Relaxed structures: amorphous Y94Hf6 oxide

A learned potential made each cell by melting and quenching, and DFT then relaxed it at 0 K.

A cell of the glass, with its volume free (Hf2O61Y38), relaxed in r2SCAN+rVV10:
101
Lattice="11.3686 0 0 0 11.3686 0 0 0 11.3686" pbc="T T T"
O 9.955 0.495 0.046
O 10.738 6.409 0.397
O 1.172 2.24 0.519
Y 0.171 8.679 0.456
O 1.447 10.655 0.509
Y 2.793 6.248 0.741
O 9.191 8.826 0.721
Y 5.5 10.887 0.773
Y 8.403 1.942 0.967
Y 0.032 4.167 1.193
Y 5.975 4.345 1.258
O 7.177 6.23 1.433
Hf 0.087 0.688 1.477
O 6.274 9.02 1.565
Y 3.115 1.819 1.693
Y 9.226 6.799 1.927
O 1.826 7.889 1.956
O 7.181 0.398 2.069
O 4.525 5.898 2.103
O 10.306 2.196 2.315
O 1.87 4.849 2.441
O 10.795 10.364 2.379
O 4.092 11.317 2.372
O 4.729 2.939 2.519
Y 8.398 9.945 2.464
O 7.525 3.231 2.559
Y 2.415 9.969 2.594
O 10.287 5.119 2.927
O 1.504 0.827 3
Y 5.945 7.332 3.113
O 8.023 7.986 3.536
O 10.668 7.771 3.566
Y 6.162 1.635 3.848
Y 1.043 6.436 3.79
Y 9.273 3.434 3.931
Y 3.918 4.535 3.919
O 5.012 8.714 4.623
O 1.823 9.572 4.6
Y 10.951 9.819 4.565
O 8.691 10.656 4.56
O 5.786 5.7 4.658
Y 1.076 1.612 5.08
O 2.95 6.208 5.053
O 7.824 2.27 5.244
O 5.189 3.116 5.208
Y 9.342 7.112 5.24
O 5.255 0.181 5.411
O 2.477 3.315 5.355
Y 6.883 9.849 5.521
O 10.664 2.821 5.611
O 8.83 4.959 5.708
O 0.162 5.668 5.838
O 11.083 0.056 6.048
Y 3.51 10.145 5.952
O 2.533 0.632 6.215
Y 6.786 4.186 6.166
Y 4.868 7.087 6.159
O 7.571 7.939 6.292
O 10.516 8.574 6.361
Y 9.088 0.935 6.574
Y 4.081 1.97 6.684
Y 2.175 4.983 6.766
Hf 10.407 4.344 6.956
O 7.513 10.939 7.292
O 6.23 5.94 7.43
O 4.832 8.988 7.429
Y 0.017 9.909 7.816
O 3.459 6.426 7.87
O 9.434 2.828 8.072
O 3.546 3.655 8.115
O 2.165 9.785 8.238
O 6.449 3.384 8.344
O 0.636 4.352 8.321
Y 7.893 7.174 8.255
O 9.558 5.696 8.407
O 4.489 0.696 8.524
O 9.972 0.025 8.645
Y 5.962 10.414 8.696
Y 4.99 5.188 9.077
O 1.404 1.414 9.201
Y 3.353 8.163 9.18
Y 10.724 1.8 9.627
Y 8.266 4.118 9.581
O 10.612 8.738 9.627
O 7.312 8.799 9.591
Y 0.068 6.243 9.73
Y 5.565 2.081 9.916
Y 2.321 3.279 9.904
Y 2.745 11.239 9.881
O 7.066 5.923 9.959
Y 8.953 10.175 10.206
O 4.5 9.715 10.407
O 6.919 0.256 10.465
O 1.659 7.615 10.468
O 4.447 6.788 10.598
O 4.347 3.869 10.869
O 1.423 4.912 10.93
O 9.851 3.399 10.982
O 7.062 3.115 11.139
O 3.995 1.132 11.216
Y 6.358 7.623 11.213

A cell of the glass, with its volume free (Hf2O61Y38), relaxed in r2SCAN+rVV10:
101
Lattice="11.4238 0 0 0 11.4238 0 0 0 11.4238" pbc="T T T"
O 6.946 6.143 0.029
O 8.596 0.393 0.117
O 10.962 2.234 0.074
Y 1.652 9.306 0.151
O 8.479 3.476 0.387
O 5.771 9.404 0.527
Y 3.867 3.736 0.656
Y 1.5 1.709 0.919
O 9.861 5.879 0.881
Y 5.211 7.239 0.9
O 9.291 8.918 0.952
O 1.774 3.859 1.381
O 6.303 0.698 1.531
Y 4.345 11.113 1.535
Y 7.651 10.226 1.552
Y 9.367 1.893 1.78
O 0.659 8.292 1.797
O 3.681 1.767 1.955
Y 7.781 4.941 1.967
O 5.506 4.305 2.086
O 1.029 11.356 2.164
O 3.817 6.778 2.414
Y 10.772 9.976 2.608
Y 10.729 6.651 2.664
O 6.656 6.777 2.693
Y 5.858 2.331 2.992
O 10.908 2.971 3.016
O 9.036 11.372 2.951
O 7.984 2.953 3.133
O 3.547 9.84 3.077
Y 2.247 7.95 3.33
Y 1.464 3.845 3.554
O 6.833 9.595 3.608
O 9.049 5.603 3.714
O 9.828 8.308 3.746
O 1.046 6.094 3.811
Y 5.037 5.729 3.898
Y 2.027 0.005 4.292
Y 7.872 7.494 4.399
O 0.839 9.5 4.463
O 3.329 4.609 4.593
Y 9.63 3.656 4.739
O 5.412 1.188 4.816
O 2.598 2.144 4.831
Y 4.949 9.201 4.782
Y 7.572 11.398 4.783
O 5.898 3.935 5.057
O 3.194 7.637 5.281
O 0.388 0.88 5.518
O 5.905 7.188 5.482
O 0.379 4.138 5.636
Hf 4.238 3.005 5.687
Y 10.641 8.674 5.743
O 3.394 10.441 5.799
O 8.643 1.742 5.854
O 9.049 10.243 5.924
Y 1.958 5.795 6.037
O 6.289 10.219 6.313
O 8.807 7.574 6.491
O 8.994 4.517 6.681
Y 10.202 0.437 6.792
Y 1.259 2.478 6.755
O 0.423 7.194 6.826
Y 2.242 8.923 6.955
Y 7.36 3.148 7.091
O 3.09 4.104 7.115
Y 4.736 0.127 7.221
O 5.333 2.284 7.327
Y 5.303 6.561 7.53
O 0.234 9.936 7.454
O 2.966 1.486 7.745
Y 7.817 9.261 7.686
Y 10.054 6.021 7.821
O 3.164 7.035 7.896
O 6.094 4.709 8.279
O 0.041 1.499 8.364
O 3.207 10.16 8.49
O 6.128 8.148 8.709
O 9.292 10.79 8.684
Y 4.057 3.258 8.955
O 9.398 8.104 9.07
O 8.053 2.313 9.151
Hf 10.852 9.481 9.195
O 5.826 11.196 9.198
O 0.399 5.187 9.289
Y 2.007 0.46 9.351
O 9.084 5.39 9.692
Y 2.183 6.426 9.727
Y 4.717 9.432 9.893
Y 9.892 1.126 9.952
O 0.761 8.184 9.954
Y 7.196 4.348 10.166
O 3.748 5.063 10.351
O 2.661 2.235 10.504
O 0.232 10.853 10.468
Y 6.726 1.127 10.598
O 5.511 2.897 10.68
Y 10.628 4.375 10.939
Y 8.773 7.276 11.003
O 3.381 7.973 11.047
O 3.115 10.911 11.202
